Relaxed point defects in SiO2 (C2/c)

Each is one defect in a periodic cell, named by the atoms that it adds and removes. Nearby atoms may have rearranged, and its site needn't be the most stable one. Unless it was free, the lattice is the bulk crystal's, which may come from another functional.

Ga in place of one Si atom (GaO48Si23, charge -1), relaxed in HSE06:
72
Lattice="0 -9.7343 0 5.4785 -4.8672 -6.7682 8.3071 0 6.8049" pbc="T T T"
O 5.189 -13.447 -5.591
O 5.378 -8.64 -5.454
Si 4.139 -9.584 -5.065
O 7.839 -9.251 -4.575
O 7.826 -14.218 -4.464
Si 8.2 -10.83 -4.427
Si 8.172 -6.02 -4.367
O 4.555 -5.652 -3.863
O 4.585 -10.517 -3.833
O 7.836 -11.328 -2.924
O 7.805 -6.587 -2.893
Si 4.158 -10.985 -2.354
Si 4.203 -6.076 -2.357
O 2.556 -10.942 -2.238
O 9.517 -13.243 -2.092
O 9.499 -8.438 -2.055
O 4.637 -7.608 -2.118
O 2.625 -5.892 -2.103
O 4.646 -2.761 -2.103
Si 8.268 -12.304 -1.722
Si 8.242 -7.509 -1.66
Si 1.381 -4.987 -1.642
O 11.902 -12.48 -1.264
O 4.91 -10.053 -1.261
O 11.887 -7.619 -1.255
O 5.03 -5.194 -1.28
O 7.039 -3.51 -1.288
O 6.99 -8.431 -1.224
Si 12.362 -10.965 -0.996
Si 5.386 -8.533 -1.025
Si 12.331 -6.093 -0.988
Si 5.46 -3.665 -1.045
O 2.004 -8.984 -0.628
O 8.7 -11.399 -0.456
O 8.7 -6.56 -0.432
O 1.824 -4.03 -0.422
O 11.987 -10.508 0.5
O 5.023 -8.072 0.475
O 11.899 -5.701 0.509
O 5.101 -3.242 0.466
Si 8.332 -10.969 1.045
Ga 1.49 -8.424 1.001
Si 8.336 -6.121 1.071
Si 1.487 -3.572 1.092
O 8.813 -9.447 1.239
O 1.911 -6.687 1.195
O 6.744 -11.091 1.287
O 6.751 -6.255 1.273
O 8.742 -4.59 1.339
O 1.87 -2.022 1.291
Si 5.494 -7.153 1.714
Si 12.387 -4.709 1.705
Si 5.513 -2.307 1.715
O 9.104 -11.886 2.128
O 9.135 -7.032 2.141
O 11.184 -8.669 2.156
O 4.325 -6.162 2.179
O 11.111 -3.847 2.195
O 4.279 -1.399 2.159
Si 9.588 -8.563 2.351
Si 9.541 -3.675 2.409
O 5.964 -8.109 2.928
O 5.966 -3.25 2.946
O 9.166 -9.066 3.81
O 9.177 -4.072 3.928
Si 5.62 -8.527 4.444
Si 5.608 -3.675 4.458
O 6.085 -5.191 4.696
O 6.064 -0.317 4.694
Si 9.696 -9.933 5.08
O 8.469 -5.955 5.564
O 8.44 -1.092 5.577

Ga in place of one Si atom (GaO48Si23, atomic moments summing to 0.8 μB), loosely relaxed in HSE06:
72
Lattice="0 -9.7343 0 5.4785 -4.8672 -6.7682 8.3071 0 6.8049" pbc="T T T"
O 5.152 -13.485 -5.66
Ga 6.887 -13.23 -5.586
O 5.384 -8.651 -5.439
Si 4.134 -9.588 -5.074
O 7.853 -9.232 -4.579
O 7.876 -14.249 -4.523
Si 8.226 -10.801 -4.414
Si 8.19 -6.066 -4.383
O 4.561 -5.645 -3.873
O 4.532 -10.534 -3.83
O 7.838 -11.317 -2.925
O 7.801 -6.582 -2.903
Si 4.211 -6.077 -2.364
Si 4.195 -10.986 -2.332
O 9.513 -13.22 -2.1
O 2.581 -10.927 -2.11
O 9.498 -8.448 -2.077
O 4.636 -7.614 -2.127
O 2.628 -5.907 -2.109
O 4.658 -2.764 -2.1
Si 8.276 -12.279 -1.706
Si 8.257 -7.504 -1.67
Si 1.379 -5.001 -1.653
O 11.915 -12.5 -1.266
O 11.873 -7.64 -1.256
O 5.046 -5.2 -1.294
O 7.049 -3.497 -1.291
O 4.92 -10.036 -1.249
O 7.006 -8.422 -1.223
Si 12.366 -10.981 -1.002
Si 5.409 -8.513 -1.027
Si 12.264 -6.107 -0.994
Si 5.475 -3.675 -1.042
O 1.954 -8.941 -0.636
O 8.712 -11.374 -0.44
O 8.724 -6.556 -0.444
O 1.814 -4.039 -0.432
O 11.991 -10.514 0.493
O 5.017 -8.058 0.467
O 11.854 -5.722 0.508
O 5.107 -3.262 0.466
Si 8.332 -10.967 1.064
Si 8.341 -6.1 1.051
Si 1.488 -3.578 1.081
O 1.915 -6.673 1.209
O 6.747 -11.103 1.288
O 8.789 -9.44 1.301
O 6.76 -6.253 1.256
O 8.736 -4.564 1.314
O 1.865 -2.018 1.258
Si 5.506 -7.147 1.709
Si 12.347 -4.732 1.698
Si 5.528 -2.333 1.714
O 9.149 -6.994 2.138
O 9.113 -11.868 2.161
O 11.187 -8.664 2.152
O 4.339 -6.152 2.18
O 11.102 -3.843 2.199
O 4.29 -1.429 2.155
Si 9.601 -8.517 2.339
Si 9.527 -3.673 2.407
O 5.971 -8.107 2.921
O 5.988 -3.271 2.943
O 9.217 -8.987 3.853
O 9.165 -4.085 3.922
Si 5.612 -8.521 4.435
Si 5.607 -3.699 4.446
O 6.088 -5.212 4.689
O 6.036 -0.322 4.678
Si 9.629 -10.005 5.012
O 8.481 -5.987 5.563
O 8.392 -1.088 5.573

Ga in place of one Si atom (GaO48Si23, charge +1, atomic moments summing to 1.7 μB), loosely relaxed in HSE06:
72
Lattice="0 -9.7343 0 5.4785 -4.8672 -6.7682 8.3071 0 6.8049" pbc="T T T"
O 5.133 -13.479 -5.654
O 5.378 -8.639 -5.46
Si 4.141 -9.586 -5.083
O 7.837 -9.218 -4.559
O 7.816 -14.259 -4.502
Si 8.192 -10.786 -4.378
Si 8.182 -6.074 -4.38
O 4.565 -10.545 -3.854
O 4.566 -5.644 -3.831
O 7.842 -11.307 -2.889
O 7.799 -6.581 -2.901
Si 4.234 -11.002 -2.355
Si 4.21 -6.093 -2.306
O 2.614 -10.956 -2.156
O 9.522 -13.224 -2.092
O 9.486 -8.449 -2.058
O 4.623 -7.631 -2.109
O 2.626 -5.918 -2.096
O 4.693 -2.786 -2.134
Si 8.286 -12.285 -1.682
Si 8.251 -7.494 -1.66
Si 1.378 -5.005 -1.638
O 11.931 -12.511 -1.256
O 4.941 -10.06 -1.258
O 5.049 -5.205 -1.262
O 7.065 -3.513 -1.277
O 7.003 -8.412 -1.212
O 11.857 -7.644 -1.243
Si 12.306 -6.125 -1.069
Si 12.359 -10.977 -1.009
Si 5.414 -8.535 -1.018
Si 5.49 -3.674 -1.033
O 1.903 -8.977 -0.669
O 8.729 -11.393 -0.411
O 8.715 -6.532 -0.442
O 1.833 -4.056 -0.419
O 11.993 -10.522 0.492
O 4.995 -8.087 0.473
O 12.013 -5.663 0.46
O 5.106 -3.237 0.462
Si 8.332 -10.953 1.078
Ga 1.574 -8.35 1.098
Si 8.316 -6.087 1.051
Si 1.484 -3.575 1.082
O 6.749 -11.086 1.308
O 8.792 -9.424 1.302
O 1.795 -6.63 1.27
O 6.738 -6.249 1.256
O 8.717 -4.55 1.327
O 1.856 -2.013 1.253
Si 5.486 -7.151 1.701
Si 5.522 -2.312 1.715
Si 12.268 -4.8 1.772
O 11.203 -8.646 2.141
O 9.164 -6.971 2.125
O 4.283 -6.182 2.132
O 4.28 -1.4 2.138
O 9.11 -11.846 2.194
O 11.084 -3.843 2.193
Si 9.617 -8.495 2.319
Si 9.488 -3.656 2.425
O 5.968 -8.085 2.925
O 5.965 -3.252 2.951
O 9.239 -8.971 3.844
O 9.172 -4.083 3.939
Si 5.617 -8.515 4.431
Si 5.587 -3.703 4.447
O 6.081 -5.215 4.68
O 6.055 -0.321 4.655
Si 9.659 -10.046 4.946
O 8.429 -1.142 5.496
O 8.478 -5.993 5.567

Ga in place of one Si atom (GaO48Si23, charge +2, atomic moments summing to 0.9 μB), loosely relaxed in HSE06:
72
Lattice="0 -9.7343 0 5.4785 -4.8672 -6.7682 8.3071 0 6.8049" pbc="T T T"
O 5.107 -13.449 -5.794
O 5.371 -8.62 -5.541
Ga 6.746 -13.602 -5.378
O 7.29 -11.694 -5.038
O 8.024 -14.3 -4.5
O 7.754 -9.221 -4.493
Si 8.259 -6.154 -4.333
Si 8.332 -10.629 -4.058
O 4.54 -5.561 -3.969
O 4.558 -10.424 -3.845
O 7.791 -6.613 -2.87
O 7.969 -11.19 -2.616
Si 4.221 -6.043 -2.452
Si 4.178 -10.961 -2.38
O 2.56 -11.138 -2.299
O 4.659 -7.573 -2.229
O 2.635 -5.914 -2.182
O 4.817 -2.679 -2.157
O 9.574 -13.254 -2.126
O 9.395 -8.546 -2.096
Si 8.388 -12.366 -1.55
Si 8.211 -7.538 -1.617
Si 1.423 -5.024 -1.62
O 5.048 -5.155 -1.394
O 11.994 -12.571 -1.318
O 7.117 -3.552 -1.266
O 4.729 -9.964 -1.237
O 6.94 -8.434 -1.174
O 11.71 -7.703 -1.237
Si 5.326 -8.47 -1.058
Si 12.243 -6.201 -1.138
Si 5.52 -3.658 -1.079
Si 12.377 -11.039 -1.005
O 8.7 -6.554 -0.415
O 1.924 -4.145 -0.357
O 8.89 -11.672 -0.17
O 4.9 -7.95 0.417
O 11.929 -5.716 0.362
O 5.14 -3.276 0.436
O 12.016 -10.584 0.502
O 2.224 -7.127 0.483
Si 8.342 -10.937 1.13
O 8.799 -9.412 1.128
Si 8.283 -6.06 1.066
Si 1.475 -3.562 1.078
O 6.696 -6.182 1.225
O 1.887 -2.014 1.277
O 6.798 -11.183 1.384
O 8.649 -4.5 1.411
Si 12.282 -4.725 1.573
Si 12.432 -9.551 1.672
Si 5.475 -7.116 1.673
Si 5.556 -2.432 1.736
O 11.175 -8.594 2.006
O 11.058 -3.781 2.051
Si 9.592 -8.501 2.224
O 9.075 -6.984 2.151
O 4.302 -6.118 2.205
O 4.34 -1.518 2.207
O 9.114 -11.707 2.523
Si 9.529 -3.681 2.472
O 5.963 -8.1 2.849
O 5.96 -3.403 2.955
O 9.212 -9.248 3.626
O 9.247 -4.011 4.004
Si 9.389 -10.777 4.076
Si 5.672 -8.556 4.367
Si 5.52 -3.8 4.459
O 6.063 -0.375 4.542
O 6.023 -5.302 4.716
O 8.355 -1.395 5.234
O 8.492 -5.969 5.566
